Relaxed structures: Fm-3m BaF2(111) on R-3m RbLaS2(0001)

2 cells of BaF2(111) on 2 of RbLaS2(0001), with [10-1] along [11-20]; the film is strained by −1.3% and −1.3% in the plane and +1.2% along its normal. The learned potential PET-MAD placed the film on the substrate, for up to three pairs of terminations. DFT then relaxed up to 6 Å on each side of the interface, with the rest of the substrate held and the rest of the film rigid, and the same atoms of each slab alone.

The interface (12 Ba, 24 F, 6 La, 6 Rb and 12 S atoms), relaxed in r2SCAN+rVV10:
60
Lattice="-2.1476 3.7198 0 -6.4429 -3.7198 0 0 0 57.6" pbc="T T F"
Rb -4.333 -0.021 6.968
S -2.186 -1.259 8.92
S -6.423 -1.226 8.982
La -2.136 1.248 10.427
La -4.32 -2.49 10.511
S -4.273 0.016 12.001
S -0.028 -0.014 11.994
Rb -6.443 -1.24 14.235
Rb -2.148 -1.24 14.235
S -4.295 -2.48 16.512
S -2.148 1.24 16.512
La -4.295 0 18.039
La 0 0 18.039
S -6.443 -1.24 19.566
S -2.148 -1.24 19.566
Rb -4.295 -2.48 21.842
Rb -2.148 1.24 21.842
S -6.429 -3.712 24.12
S -4.305 -0.006 24.13
La -2.124 -1.226 25.627
La -6.466 -1.253 25.677
S -4.288 -2.476 27.179
S -2.15 1.239 27.186
Rb -4.298 -0.001 29.052
F -2.108 -1.217 30.816
F -6.23 -1.117 30.985
Ba -1.975 1.34 31.55
Ba -4.182 -2.414 31.829
F -6.354 -3.669 32.607
F -4.107 0.109 32.639
F -1.993 1.329 34.311
F -4.158 -2.401 34.412
Ba -6.317 -3.647 35.277
Ba -4.131 0.095 35.295
F -6.298 -1.156 36.214
F -2.003 -1.156 36.214
F -6.3 -3.637 37.975
F -4.153 0.083 37.975
Ba -6.299 -1.156 38.893
Ba -2.004 -1.156 38.893
F -4.15 -2.396 39.81
F -2.003 1.324 39.81
F -6.3 -1.157 41.572
F -2.005 -1.157 41.572
Ba -4.152 -2.396 42.49
Ba -2.004 1.324 42.49
F -6.298 -3.636 43.407
F -4.15 0.084 43.407
F -4.153 -2.397 45.168
F -2.005 1.323 45.168
Ba -6.297 -3.633 46.099
Ba -4.149 0.087 46.099
F -6.299 -1.156 47.034
F -2.004 -1.156 47.034
F -8.444 0.082 48.755
F -4.148 0.082 48.755
Ba -6.293 -1.156 49.693
Ba -4.146 2.564 49.693
F -6.296 1.322 50.554
F -2 1.322 50.554

The strained slab of Fm-3m BaF2(111) alone (12 Ba and 24 F atoms), relaxed in r2SCAN+rVV10:
36
Lattice="-2.1476 3.7198 0 -6.4429 -3.7198 0 0 0 33.6" pbc="T T F"
F -6.297 -1.161 6.939
F -4.15 2.559 6.939
Ba -6.299 1.317 7.799
Ba -2.004 1.319 7.799
F -8.445 0.079 8.736
F -4.15 0.08 8.737
F -6.298 1.322 10.456
F -2.001 1.323 10.456
Ba -8.447 0.081 11.392
Ba -4.151 0.082 11.392
F -6.296 -1.157 12.321
F -4.148 2.563 12.321
F -8.446 0.082 14.083
F -4.151 0.082 14.083
Ba -6.297 -1.157 15.001
Ba -4.15 2.563 15.001
F -6.296 1.323 15.918
F -2.001 1.323 15.918
F -6.298 -1.158 17.679
F -4.151 2.562 17.679
Ba -6.297 1.323 18.597
Ba -2.002 1.323 18.597
F -8.444 0.083 19.514
F -4.148 0.083 19.514
F -6.298 1.322 21.276
F -2.003 1.322 21.276
Ba -6.295 -3.634 22.206
Ba -4.147 0.086 22.206
F -6.297 -1.157 23.141
F -4.15 2.563 23.141
F -8.442 0.081 24.863
F -4.146 0.081 24.863
Ba -6.291 -1.157 25.8
Ba -4.144 2.563 25.8
F -6.294 1.321 26.661
F -1.998 1.321 26.661
